Relaxed surfaces of NiFe2O4 (P4122)

Miller indices refer to the conventional cell with roughly a = 5.9 Å, c = 8.3 Å. A slab's termination, or an adsorbate's site, needn't be the most stable one. Unless it was free, the lattice is the bulk crystal's, which may come from another functional.

A (110) slab with CO added as an adsorbate (1 C, 16 Fe, 8 Ni and 33 O atoms, net moment 16 μB), relaxed in r2SCAN+U with the first 15 atoms held:
58
Lattice="0 8.3567 0 -8.3568 0 0 0 0 22.4967" pbc="T T F"
O -8.158 0.714 6.704
Fe -7.902 6.967 6.716
O -6.347 2.991 6.815
O -2.106 7.238 6.792
O -6.115 7.347 6.814
O -4.308 0.809 6.936
Ni -8.299 3.125 6.874
O -1.869 3.229 6.93
Ni -2.118 5.195 6.917
O -0.061 5.204 6.87
O -4.108 5.338 6.861
Fe -6.179 1.109 6.997
Fe -4.075 7.253 6.998
Fe -1.246 0.179 7.824
Fe -5.243 4.182 7.777
O -8.328 7.218 8.739
Fe -2.134 3.13 8.796
O -6.212 0.966 8.945
O -0.046 3.164 8.914
Ni -4.188 1.045 8.985
O -4.144 3.124 8.997
Fe -8.333 5.159 8.986
O -6.352 5.222 8.972
O -1.989 5.156 8.951
Ni -6.218 7.273 8.951
O -4.186 7.356 8.959
O -2.186 1.17 9.053
Fe -7.277 2.103 9.983
Fe -3.096 6.256 9.998
O -6.358 7.202 10.942
O -0.01 1.012 11.034
Ni -2.052 1.088 11.049
O -2.171 3.136 11.012
O -6.17 3.2 11.033
Fe -4.153 3.206 11.004
O -8.321 5.235 10.988
Ni -0.004 7.321 11
O -2.026 7.395 11.03
O -4.23 5.197 11.054
Fe -6.311 5.237 11.187
O -4.146 1.149 11.288
Fe -5.384 8.195 12.148
Fe -1.056 4.172 12.204
Fe -8.259 1.097 12.99
Fe -2.005 7.238 12.973
O -8.293 3.007 13.137
Ni -6.302 3.173 13.062
O -4.232 3.219 13.098
O -6.072 5.133 13.05
Ni -4.129 5.3 13.092
O -0.133 7.551 13.058
O -1.971 0.99 13.18
O -6.278 1.113 13.221
O -2.151 5.359 13.162
O -4.006 7.467 13.23
Fe -3.728 1.473 13.362
C -4.564 0.787 15.272
O -5.055 0.327 16.173

A (110) slab (16 Fe, 8 Ni and 32 O atoms, net moment 16 μB), relaxed in r2SCAN+U with the first 15 atoms held:
56
Lattice="0 8.3567 0 -8.3568 0 0 0 0 22.4967" pbc="T T F"
O -8.158 0.714 6.704
Fe -7.902 6.967 6.716
O -6.347 2.991 6.815
O -2.106 7.238 6.792
O -6.115 7.347 6.814
O -4.308 0.809 6.936
Ni -8.299 3.125 6.874
O -1.869 3.229 6.93
Ni -2.118 5.195 6.917
O -0.061 5.204 6.87
O -4.108 5.338 6.861
Fe -6.179 1.109 6.997
Fe -4.075 7.253 6.998
Fe -1.246 0.179 7.824
Fe -5.243 4.182 7.777
O -8.329 7.217 8.74
Fe -2.134 3.133 8.796
O -6.213 0.965 8.945
O -0.047 3.166 8.914
Ni -4.19 1.042 8.988
O -2.187 1.172 9.048
O -4.145 3.127 8.995
Fe -8.334 5.161 8.989
O -6.352 5.221 8.975
O -1.991 5.159 8.954
Ni -6.218 7.271 8.95
O -4.186 7.35 8.96
Fe -7.276 2.106 9.982
Fe -3.098 6.256 10.007
O -6.364 7.19 10.94
O -0.007 1.011 11.026
Ni -2.039 1.092 11.037
O -2.174 3.142 11.012
O -6.169 3.204 11.033
Fe -4.156 3.2 11
O -8.323 5.235 10.992
Ni -0.011 7.319 11.001
O -2.034 7.397 11.043
O -4.226 5.196 11.075
O -4.152 1.145 11.248
Fe -6.312 5.229 11.194
Fe -1.065 4.179 12.21
Fe -5.426 8.184 12.165
Fe -8.253 1.109 12.989
Fe -1.999 7.252 12.991
O -8.287 3.026 13.127
Ni -6.298 3.167 13.071
O -4.24 3.156 13.12
O -6.047 5.135 13.059
Ni -4.119 5.229 13.115
O -0.128 7.551 13.052
O -1.93 1.022 13.169
O -6.286 1.124 13.196
O -2.169 5.372 13.173
Fe -3.717 1.394 13.274
O -3.974 7.668 13.29

A (110) slab with H2O added as an adsorbate (16 Fe, 2 H, 8 Ni and 33 O atoms, net moment 16 μB), relaxed in r2SCAN+U with the first 15 atoms held:
59
Lattice="0 8.3567 0 -8.3568 0 0 0 0 22.4967" pbc="T T F"
O -8.158 0.714 6.704
Fe -7.902 6.967 6.716
O -6.347 2.991 6.815
O -2.106 7.238 6.792
O -6.115 7.347 6.814
O -4.308 0.809 6.936
Ni -8.299 3.125 6.874
O -1.869 3.229 6.93
Ni -2.118 5.195 6.917
O -0.061 5.204 6.87
O -4.108 5.338 6.861
Fe -6.179 1.109 6.997
Fe -4.075 7.253 6.998
Fe -1.246 0.179 7.824
Fe -5.243 4.182 7.777
O -8.327 7.219 8.747
Fe -2.139 3.127 8.796
O -6.224 0.967 8.942
O -0.049 3.169 8.913
Ni -4.191 1.043 8.984
O -4.144 3.132 8.993
Fe -8.329 5.16 8.985
O -6.349 5.226 8.979
O -1.986 5.155 8.954
Ni -6.214 7.274 8.957
O -4.183 7.343 8.957
O -2.181 1.17 9.052
Fe -7.289 2.104 9.979
Fe -3.106 6.238 10.001
O -0.03 1.007 11.025
O -2.174 3.134 11.016
O -6.179 3.196 11.034
Fe -4.16 3.161 11.009
O -8.312 5.245 10.989
O -6.331 7.225 10.962
Ni -8.351 7.323 10.985
Ni -2.081 1.076 11.055
O -4.232 5.181 11.068
O -2.046 7.372 11.057
O -4.151 1.134 11.151
Fe -6.298 5.25 11.199
Fe -5.359 8.346 12.069
Fe -1.059 4.177 12.188
Fe -8.269 1.094 12.974
Fe -1.927 7.216 12.984
O -0.09 7.527 13.05
O -8.33 2.999 13.138
Ni -6.326 3.152 13.059
O -4.235 3.202 13.1
O -6.087 5.095 13.062
Ni -4.139 5.229 13.098
O -1.99 0.925 13.163
O -6.319 1.127 13.172
O -2.154 5.349 13.179
O -4.093 7.349 13.285
Fe -3.582 1.637 13.745
H -4.274 7.648 14.205
O -4.024 0.779 15.322
H -4.819 1.034 15.8

A (110) slab with H2O added as an adsorbate (16 Fe, 2 H, 8 Ni and 33 O atoms, net moment 16 μB), relaxed in r2SCAN+U with the first 15 atoms held:
59
Lattice="0 8.3567 0 -8.3568 0 0 0 0 22.4967" pbc="T T F"
O -8.158 0.714 6.704
Fe -7.902 6.967 6.716
O -6.347 2.991 6.815
O -2.106 7.238 6.792
O -6.115 7.347 6.814
O -4.308 0.809 6.936
Ni -8.299 3.125 6.874
O -1.869 3.229 6.93
Ni -2.118 5.195 6.917
O -0.061 5.204 6.87
O -4.108 5.338 6.861
Fe -6.179 1.109 6.997
Fe -4.075 7.253 6.998
Fe -1.246 0.179 7.824
Fe -5.243 4.182 7.777
O -8.326 7.219 8.74
Fe -2.134 3.129 8.797
O -6.211 0.967 8.945
O -0.047 3.164 8.914
Ni -4.188 1.046 8.98
O -4.146 3.122 8.996
Fe -8.333 5.159 8.984
O -6.352 5.224 8.972
O -1.989 5.155 8.95
Ni -6.217 7.275 8.954
O -4.185 7.357 8.959
O -2.188 1.169 9.053
Fe -7.28 2.101 9.983
Fe -3.097 6.253 9.997
O -6.347 7.211 10.95
O -0.011 1.007 11.034
Ni -2.053 1.083 11.049
O -2.173 3.132 11.012
O -6.172 3.195 11.035
Fe -4.157 3.204 11.004
O -8.318 5.236 10.983
O -4.232 5.193 11.049
Ni -0.001 7.319 10.999
O -2.027 7.392 11.027
Fe -6.309 5.242 11.186
O -4.141 1.155 11.309
Fe -5.363 8.207 12.15
Fe -1.053 4.17 12.197
Fe -8.276 1.086 12.991
O -6.084 5.136 13.048
Fe -2.008 7.224 12.968
O -8.297 3.001 13.131
Ni -6.31 3.178 13.062
O -4.242 3.239 13.101
Ni -4.134 5.303 13.09
O -0.137 7.535 13.054
O -1.962 0.974 13.188
O -2.15 5.348 13.155
O -4.011 7.425 13.226
O -6.302 1.102 13.25
Fe -3.688 1.521 13.402
H -5.473 0.955 14.795
H -4.375 8.308 15.122
O -4.561 0.905 15.192
